Relaxed structures: F-43m ZnSe(111)B on P-3m1 La2O3(0001)

4 cells of ZnSe(111)B on 4 of La2O3(0001), with [1-10] along [11-20]; the film is strained by −1.7% and −1.7% in the plane and +1.1% along its normal. The learned potential PET-MAD placed the film on the substrate, for up to three pairs of terminations. DFT then relaxed up to 6 Å on each side of the interface, with the rest of the substrate held and the rest of the film rigid, and the same atoms of each slab alone.

The interface (24 La, 36 O, 28 Se and 28 Zn atoms), relaxed in r2SCAN+rVV10:
116
Lattice="7.8482 0 0 -3.9241 6.7967 0 0 0 53.76" pbc="T T F"
O -0.001 2.262 7.271
O 3.923 2.262 7.271
O -1.963 5.66 7.271
O 1.961 5.66 7.271
La 1.959 1.127 7.899
La 5.883 1.127 7.899
La -0.003 4.525 7.899
La 3.921 4.525 7.899
O 0.003 0.007 9.434
O 3.927 0.007 9.434
O -1.959 3.405 9.434
O 1.965 3.405 9.434
La -0.003 2.263 10.929
La 3.921 2.263 10.929
La -1.965 5.662 10.929
La 1.959 5.662 10.929
O 1.964 1.134 11.602
O 5.888 1.134 11.602
O 0.002 4.532 11.602
O 3.926 4.532 11.602
O 0 2.266 13.368
O 3.924 2.266 13.368
O -1.962 5.664 13.368
O 1.962 5.664 13.368
La 1.962 1.133 14.026
La 5.886 1.133 14.026
La 0 4.531 14.026
La 3.924 4.531 14.026
O 0 0 15.517
O 3.924 0 15.517
O -1.962 3.398 15.517
O 1.962 3.398 15.517
La 0 2.266 17.007
La 3.924 2.266 17.007
La -1.962 5.664 17.007
La 1.962 5.664 17.007
O 1.962 1.133 17.665
O 5.886 1.133 17.665
O 0 4.531 17.665
O 3.924 4.531 17.665
O 3.924 2.243 19.441
O -1.941 5.676 19.445
O 1.942 5.676 19.445
O 0 2.267 19.471
La 1.962 1.135 20.11
La 5.886 1.135 20.11
La 0 4.53 20.111
La 3.925 4.531 20.104
O 3.924 0.005 21.603
O 2.041 3.44 21.583
O 5.807 3.439 21.583
O 3.925 6.711 21.586
La 3.925 2.219 23.061
La -1.921 5.691 23.058
La 1.921 5.69 23.058
La 0.001 2.266 23.166
O 1.969 1.13 23.585
O 5.881 1.129 23.584
O 0 4.541 23.574
O 3.925 4.534 23.821
Zn 3.925 4.536 25.678
Se 0.002 2.273 26.476
Se 3.927 2.264 26.582
Se -1.953 5.674 26.579
Se 1.957 5.675 26.58
Zn 3.925 0.006 27.514
Zn 0.002 0.114 27.508
Zn -1.868 3.352 27.509
Zn 1.873 3.353 27.509
Se 0.003 0.011 29.941
Se 3.927 0.008 29.925
Se -1.957 3.406 29.941
Se 1.963 3.406 29.941
Zn 1.965 1.141 30.787
Zn 5.889 1.141 30.787
Zn 0.003 4.54 30.787
Zn 3.927 4.54 30.787
Se 1.965 1.142 33.229
Se 5.889 1.142 33.229
Se 0.003 4.54 33.229
Se 3.927 4.54 33.229
Zn 0.003 2.274 34.082
Zn 3.927 2.274 34.082
Zn -1.959 5.673 34.082
Zn 1.965 5.673 34.082
Se 0.003 2.275 36.524
Se 3.927 2.275 36.524
Se -1.959 5.673 36.524
Se 1.965 5.673 36.524
Zn 0.003 0.009 37.377
Zn 3.927 0.009 37.377
Zn -1.959 3.407 37.377
Zn 1.965 3.407 37.377
Se 0.003 0.009 39.819
Se 3.927 0.009 39.819
Se -1.959 3.407 39.819
Se 1.965 3.407 39.819
Zn 1.965 1.141 40.672
Zn 5.889 1.141 40.672
Zn 0.003 4.54 40.672
Zn 3.927 4.54 40.672
Se 1.956 1.141 43.103
Se 5.891 1.142 43.104
Se -0.001 4.542 43.133
Se 3.923 4.55 43.103
Zn 3.924 2.278 43.92
Zn 0 2.264 44.008
Zn -1.974 5.683 44.007
Zn 1.973 5.683 44.006
Se 3.918 2.28 46.403
Se 2.158 5.795 46.449
Se -0.008 2.044 46.453
Zn -1.823 3.499 46.524
Zn 1.81 3.496 46.523
Se -2.176 5.798 46.45
Zn -0.009 6.644 46.526

The strained slab of F-43m ZnSe(111)B alone (28 Se and 28 Zn atoms), relaxed in r2SCAN+rVV10:
56
Lattice="7.8482 0 0 -3.9241 6.7967 0 0 0 34.56" pbc="T T F"
Zn 3.915 4.539 6.909
Se 0.008 2.277 7.589
Se 3.931 2.309 7.709
Se -1.994 5.654 7.698
Se 1.991 5.661 7.716
Zn 3.915 0.008 8.556
Zn 0.004 0.161 8.673
Zn -1.827 3.335 8.671
Zn 1.839 3.334 8.677
Se 3.927 0.013 10.995
Se 0.005 0.014 11.095
Se -1.957 3.411 11.094
Se 1.966 3.411 11.098
Zn 1.967 1.146 11.921
Zn 5.891 1.146 11.921
Zn 0.004 4.544 11.921
Zn 3.929 4.544 11.921
Se 1.967 1.146 14.363
Se 5.891 1.146 14.363
Se 0.005 4.545 14.363
Se 3.929 4.545 14.363
Zn 0.005 2.279 15.216
Zn 3.929 2.279 15.216
Zn -1.958 5.677 15.216
Zn 1.967 5.677 15.216
Se 0.005 2.279 17.658
Se 3.929 2.279 17.658
Se -1.957 5.677 17.658
Se 1.967 5.677 17.658
Zn 0.004 0.013 18.511
Zn 3.929 0.013 18.511
Zn -1.958 3.411 18.511
Zn 1.967 3.411 18.511
Se 0.005 0.014 20.953
Se 3.929 0.014 20.953
Se -1.957 3.412 20.953
Se 1.967 3.412 20.953
Zn 1.967 1.146 21.806
Zn 5.891 1.146 21.806
Zn 0.004 4.544 21.806
Zn 3.929 4.544 21.806
Se 1.957 1.146 24.237
Se 5.892 1.146 24.238
Se 3.925 4.554 24.237
Se 0.001 4.546 24.267
Zn 0.001 2.268 25.142
Zn 3.925 2.283 25.054
Zn -1.972 5.687 25.141
Zn 1.975 5.688 25.14
Se 3.92 2.285 27.538
Se -0.007 2.048 27.587
Se -2.175 5.802 27.584
Se 2.16 5.8 27.583
Zn -1.821 3.504 27.658
Zn 1.812 3.5 27.657
Zn -0.007 6.648 27.66

The interface (24 La, 36 O, 28 Se and 28 Zn atoms), relaxed in r2SCAN+rVV10:
116
Lattice="7.8482 0 0 -3.9241 6.7967 0 0 0 56" pbc="T T F"
O -0.001 2.262 7.155
O 3.923 2.262 7.155
O -1.963 5.66 7.155
O 1.961 5.66 7.155
La 1.959 1.127 7.783
La 5.883 1.127 7.783
La -0.003 4.525 7.783
La 3.921 4.525 7.783
O 0.003 0.007 9.318
O 3.927 0.007 9.318
O -1.959 3.405 9.318
O 1.965 3.405 9.318
La -0.003 2.263 10.812
La 3.921 2.263 10.812
La -1.965 5.662 10.812
La 1.959 5.662 10.812
O 1.964 1.134 11.485
O 5.888 1.134 11.485
O 0.002 4.532 11.485
O 3.926 4.532 11.485
O 0 2.266 13.251
O 3.924 2.266 13.251
O -1.962 5.664 13.251
O 1.962 5.664 13.251
La 1.962 1.133 13.909
La 5.886 1.133 13.909
La 0 4.531 13.909
La 3.924 4.531 13.909
O 0 0 15.4
O 3.924 0 15.4
O -1.962 3.398 15.4
O 1.962 3.398 15.4
La 0 2.266 16.89
La 3.924 2.266 16.89
La -1.962 5.664 16.89
La 1.962 5.664 16.89
O 1.962 1.133 17.549
O 5.886 1.133 17.549
O 0 4.531 17.549
O 3.924 4.531 17.549
O -0.001 2.267 19.334
O 3.925 2.266 19.332
O -1.961 5.663 19.333
O 1.962 5.664 19.334
La 1.963 1.134 19.999
La 5.886 1.134 19.99
La 0 4.531 19.991
La 3.926 4.531 19.99
O 3.929 0 21.467
O 1.964 3.402 21.468
O 5.883 3.4 21.494
O 3.92 6.794 21.469
La 1.964 5.665 22.935
La -0.002 2.267 22.992
La 3.93 2.268 22.993
La -1.961 5.659 22.993
O 1.963 1.134 23.58
O 5.888 1.112 23.605
O 0.019 4.542 23.6
O 3.906 4.543 23.607
Se 0.081 2.231 26.342
Se 3.872 2.231 26.343
Se -1.946 5.744 26.343
Zn 5.901 1.596 27.346
Zn -0.384 4.304 27.348
Zn 4.338 4.305 27.346
Zn 1.976 1.137 27.365
Se 5.904 1.115 29.734
Se 0.035 4.544 29.735
Se 3.925 4.544 29.735
Se 1.98 1.136 29.793
Zn 0.029 0.009 30.609
Zn 3.931 0.009 30.609
Zn -1.944 3.401 30.607
Zn 1.98 3.389 30.609
Se 0.02 0.003 33.045
Se 3.944 0.003 33.045
Se -1.942 3.401 33.045
Se 1.982 3.401 33.045
Zn 0.02 2.268 33.898
Zn 3.944 2.268 33.898
Zn -1.942 5.666 33.898
Zn 1.982 5.666 33.898
Se 0.02 2.268 36.34
Se 3.944 2.268 36.34
Se -1.942 5.667 36.34
Se 1.982 5.667 36.34
Zn 1.982 1.135 37.194
Zn 5.906 1.135 37.194
Zn 0.02 4.533 37.194
Zn 3.944 4.533 37.194
Se 1.982 1.135 39.636
Se 5.906 1.135 39.636
Se 0.02 4.534 39.636
Se 3.944 4.534 39.636
Zn 0.02 0.002 40.489
Zn 3.944 0.002 40.489
Zn -1.942 3.401 40.489
Zn 1.982 3.401 40.489
Se 0.02 0.003 42.931
Se 3.944 0.003 42.931
Se -1.942 3.401 42.931
Se 1.982 3.401 42.931
Zn 0.023 2.267 43.701
Zn 3.941 2.266 43.705
Zn -1.942 5.672 43.697
Zn 1.982 5.667 44.026
Se -0.008 2.28 46.105
Se 3.959 2.281 46.111
Se -1.949 5.64 46.1
Zn 1.976 1.133 46.369
Se 1.976 5.669 46.747
Zn 5.9 1.397 47.321
Zn -0.203 4.411 47.316
Zn 4.151 4.417 47.316
Se -1.946 3.413 48.856

The strained slab of F-43m ZnSe(111)B alone (28 Se and 28 Zn atoms), relaxed in r2SCAN+rVV10:
56
Lattice="7.8482 0 0 -3.9241 6.7967 0 0 0 35.84" pbc="T T F"
Se 0.072 2.238 6.637
Se 3.897 2.238 6.637
Se -1.939 5.723 6.637
Zn 1.984 1.135 7.665
Zn 5.908 1.62 7.705
Zn -0.398 4.29 7.705
Zn 4.369 4.289 7.705
Se 1.987 1.131 10.106
Se 5.911 1.111 10.081
Se 0.042 4.539 10.082
Se 3.932 4.539 10.082
Zn 0.044 0.009 10.945
Zn 3.93 0.009 10.945
Zn -1.937 3.396 10.949
Zn 1.987 3.374 10.945
Se -1.932 3.391 13.382
Se 1.992 3.391 13.382
Se -3.894 6.789 13.382
Se 0.03 6.789 13.382
Zn 0.03 2.257 14.236
Zn 3.954 2.257 14.236
Zn -1.932 5.656 14.236
Zn 1.992 5.656 14.236
Se 0.03 2.258 16.677
Se 3.954 2.258 16.677
Se -1.932 5.656 16.677
Se 1.992 5.656 16.677
Zn 1.992 1.125 17.531
Zn 5.916 1.125 17.531
Zn 0.03 4.523 17.531
Zn 3.954 4.523 17.531
Se 1.992 1.125 19.973
Se 5.916 1.125 19.973
Se 0.03 4.524 19.973
Se 3.954 4.524 19.973
Zn -1.932 3.39 20.826
Zn 1.992 3.39 20.826
Zn -3.894 6.789 20.826
Zn 0.03 6.789 20.826
Se -1.932 3.391 23.268
Se 1.992 3.391 23.268
Se -3.894 6.789 23.268
Se 0.03 6.789 23.268
Zn 0.033 2.257 24.039
Zn 3.95 2.256 24.042
Zn -1.932 5.661 24.034
Zn 1.992 5.657 24.363
Se 0.002 2.269 26.442
Se 3.968 2.271 26.448
Se -1.939 5.629 26.437
Zn 1.986 1.122 26.706
Se 1.986 5.658 27.084
Zn 5.91 1.387 27.658
Zn -0.193 4.401 27.653
Zn 4.161 4.406 27.653
Se -1.936 3.402 29.193
